Relaxed surfaces of SrRhO3 (Pnma)

Miller indices refer to the conventional cell with roughly a = 5.6 Å, b = 7.9 Å, c = 5.6 Å. A slab's termination, or an adsorbate's site, needn't be the most stable one. Unless it was free, the lattice is the bulk crystal's, which may come from another functional.

A (100) slab with O added as an adsorbate (O49Rh16Sr16, net moment 17.5 μB), relaxed in RPBE with the first 40 atoms held:
81
Lattice="5.6472 7.9881 0 -5.6472 7.9881 0 0 0 26.3165" pbc="T T F"
O 1.167 4.105 6.578
O -4.48 7.878 6.578
O 1.167 7.878 6.578
O 1.167 12.093 6.578
Sr 0.039 1.997 7.401
O -2.526 5.991 7.421
O 3.122 5.991 7.421
Sr 0.039 9.985 7.401
O -2.937 9.985 7.573
O 2.711 9.985 7.573
Rh 2.647 4.062 7.723
Rh -3 7.92 7.723
Rh 2.647 7.92 7.723
Rh 2.647 12.05 7.723
Sr -0.039 5.991 7.763
Sr -0.039 13.979 7.763
O -1.155 3.787 8.715
O -1.155 8.195 8.715
O 4.492 8.195 8.715
O -1.155 11.775 8.715
O 1.713 4.345 9.427
O -3.934 7.638 9.427
O 1.713 7.638 9.427
O 1.713 12.333 9.427
Sr -2.713 9.985 10.212
Sr 2.934 9.985 10.212
O -0.444 5.991 10.335
O -0.444 13.979 10.335
O 0.425 1.997 10.364
Rh -0.006 4.014 10.43
Rh -0.006 7.968 10.43
O 0.425 9.985 10.364
Rh -0.006 12.003 10.43
Rh -0.006 15.956 10.43
Sr -2.833 5.991 10.896
Sr 2.814 5.991 10.896
O -1.674 3.704 11.631
O -1.674 8.278 11.631
O 3.973 8.278 11.631
O -1.674 11.692 11.631
O 1.148 4.255 12.193
O -4.488 7.724 12.176
O 1.129 7.719 12.182
O 1.146 12.283 12.194
Sr 0 9.997 12.93
Sr -0.021 1.957 12.988
O -2.365 6.005 13.362
O 3.208 6.003 13.388
Rh -2.811 7.998 13.375
Rh 2.833 8.029 13.378
Rh -2.837 11.944 13.404
Rh 2.811 11.998 13.396
O -3.257 9.982 13.536
O 2.397 10.003 13.489
Sr 0.124 5.99 13.585
Sr 0.069 14.037 13.606
O -1.08 11.718 14.336
O -1.117 3.7 14.377
O -1.132 8.385 14.409
O 4.481 8.322 14.522
O -3.924 7.716 15.019
O 1.67 4.169 15.109
O 1.663 7.766 15.063
O 1.674 12.247 15.128
Sr 2.88 9.978 16.049
Rh -0.219 3.973 16.09
Rh -0.124 8.055 16.061
Rh -0.163 11.869 16.068
O -0.376 13.959 16.055
O -0.062 5.985 16.244
Sr -2.995 9.867 16.203
Rh 5.511 7.995 16.306
O 0.374 9.992 16.314
O 0.194 2.051 16.382
Sr 2.828 5.955 16.438
Sr -2.905 6.084 16.654
O -1.693 3.958 17.243
O -1.634 11.773 17.207
O -1.491 8.113 17.291
O 3.905 8.06 17.269
O -4.51 7.825 17.609

A (100) slab with O2H added as an adsorbate (HO50Rh16Sr16, net moment 16.4 μB), relaxed in RPBE with the first 40 atoms held:
83
Lattice="5.6472 7.9881 0 -5.6472 7.9881 0 0 0 26.3165" pbc="T T F"
O 1.167 4.105 6.578
O -4.48 7.878 6.578
O 1.167 7.878 6.578
O 1.167 12.093 6.578
Sr 0.039 1.997 7.401
O -2.526 5.991 7.421
O 3.122 5.991 7.421
Sr 0.039 9.985 7.401
O -2.937 9.985 7.573
O 2.711 9.985 7.573
Rh 2.647 4.062 7.723
Rh -3 7.92 7.723
Rh 2.647 7.92 7.723
Rh 2.647 12.05 7.723
Sr -0.039 5.991 7.763
Sr -0.039 13.979 7.763
O -1.155 3.787 8.715
O -1.155 8.195 8.715
O 4.492 8.195 8.715
O -1.155 11.775 8.715
O 1.713 4.345 9.427
O -3.934 7.638 9.427
O 1.713 7.638 9.427
O 1.713 12.333 9.427
Sr -2.713 9.985 10.212
Sr 2.934 9.985 10.212
O -0.444 5.991 10.335
O -0.444 13.979 10.335
O 0.425 1.997 10.364
Rh -0.006 4.014 10.43
Rh -0.006 7.968 10.43
O 0.425 9.985 10.364
Rh -0.006 12.003 10.43
Rh -0.006 15.956 10.43
Sr -2.833 5.991 10.896
Sr 2.814 5.991 10.896
O -1.674 3.704 11.631
O -1.674 8.278 11.631
O 3.973 8.278 11.631
O -1.674 11.692 11.631
O 1.158 4.263 12.19
O -4.495 7.72 12.188
O 1.149 7.692 12.199
O 1.142 12.261 12.183
Sr 0.003 9.983 12.92
Sr -0.024 2.016 12.951
O -2.426 5.978 13.38
O 3.282 5.982 13.387
Rh -2.825 8.017 13.391
Rh 2.822 7.976 13.4
Rh 2.84 11.94 13.373
Rh -2.82 11.973 13.386
O -3.271 9.991 13.528
O 2.394 9.965 13.47
Sr 0.056 5.956 13.571
Sr 0.129 13.984 13.605
O -1.101 8.335 14.376
O 4.551 8.304 14.393
O -1.113 11.594 14.41
O -1.164 3.591 14.492
O 1.746 4.269 15.133
O 1.695 7.71 15.144
O -3.953 7.799 15.11
O 1.694 12.191 15.082
O -0.439 6.004 15.993
Sr 2.887 9.989 16.018
Rh -0.141 8.048 16.07
Rh 5.508 8.092 16.096
Sr -2.848 10.025 16.095
Rh -0.1 11.89 16.069
Rh -0.037 3.985 16.168
O -0.09 13.98 16.231
O 0.391 9.955 16.327
O 0.327 2.001 16.433
Sr -2.834 6.014 16.456
Sr 2.97 5.968 16.59
O -1.597 8.148 17.236
O 4.035 8.108 17.258
O -1.488 11.824 17.287
O -1.735 3.879 17.402
O 1.135 4.359 17.803
H -1.303 3.807 18.277
O 0.606 4.197 18.994

A (100) slab with O2H added as an adsorbate (HO50Rh16Sr16, net moment 16.6 μB), relaxed in RPBE with the first 40 atoms held:
83
Lattice="5.6472 7.9881 0 -5.6472 7.9881 0 0 0 26.3165" pbc="T T F"
O 1.167 4.105 6.578
O -4.48 7.878 6.578
O 1.167 7.878 6.578
O 1.167 12.093 6.578
Sr 0.039 1.997 7.401
O -2.526 5.991 7.421
O 3.122 5.991 7.421
Sr 0.039 9.985 7.401
O -2.937 9.985 7.573
O 2.711 9.985 7.573
Rh 2.647 4.062 7.723
Rh -3 7.92 7.723
Rh 2.647 7.92 7.723
Rh 2.647 12.05 7.723
Sr -0.039 5.991 7.763
Sr -0.039 13.979 7.763
O -1.155 3.787 8.715
O -1.155 8.195 8.715
O 4.492 8.195 8.715
O -1.155 11.775 8.715
O 1.713 4.345 9.427
O -3.934 7.638 9.427
O 1.713 7.638 9.427
O 1.713 12.333 9.427
Sr -2.713 9.985 10.212
Sr 2.934 9.985 10.212
O -0.444 5.991 10.335
O -0.444 13.979 10.335
O 0.425 1.997 10.364
Rh -0.006 4.014 10.43
Rh -0.006 7.968 10.43
O 0.425 9.985 10.364
Rh -0.006 12.003 10.43
Rh -0.006 15.956 10.43
Sr -2.833 5.991 10.896
Sr 2.814 5.991 10.896
O -1.674 3.704 11.631
O -1.674 8.278 11.631
O 3.973 8.278 11.631
O -1.674 11.692 11.631
O 1.153 4.269 12.187
O -4.494 7.719 12.183
O 1.139 7.705 12.186
O 1.146 12.272 12.195
Sr 0.003 9.982 12.922
Sr -0.019 1.976 12.96
O -2.384 6.001 13.377
O 3.233 6 13.413
Rh -2.822 7.998 13.386
Rh 2.839 8.022 13.372
Rh -2.829 11.948 13.392
Rh 2.815 11.987 13.397
O -3.268 9.979 13.513
O 2.398 10 13.476
Sr 0.106 5.99 13.585
Sr 0.083 14.013 13.59
O -1.108 3.688 14.378
O -1.134 8.382 14.412
O -1.092 11.654 14.36
O 4.495 8.384 14.508
O 1.674 4.175 15.096
O -3.949 7.743 15.078
O 1.667 7.776 15.065
O 1.693 12.23 15.13
Sr 2.871 9.966 16.048
O -0.321 13.955 16.042
Rh -0.19 3.954 16.083
Rh -0.123 8.048 16.064
Sr -2.9 9.928 16.13
Rh -0.149 11.884 16.066
O -0.056 5.987 16.246
Rh 5.52 8.031 16.21
O 0.369 9.996 16.342
O 0.277 2.035 16.398
Sr 2.857 5.97 16.373
Sr -2.895 6.058 16.672
O -1.66 3.922 17.236
O -1.618 11.825 17.224
O -1.508 8.113 17.274
O 3.976 8.053 17.29
O -4.525 7.937 17.8
O -4.602 6.725 18.634
H 0.084 14.662 18.815
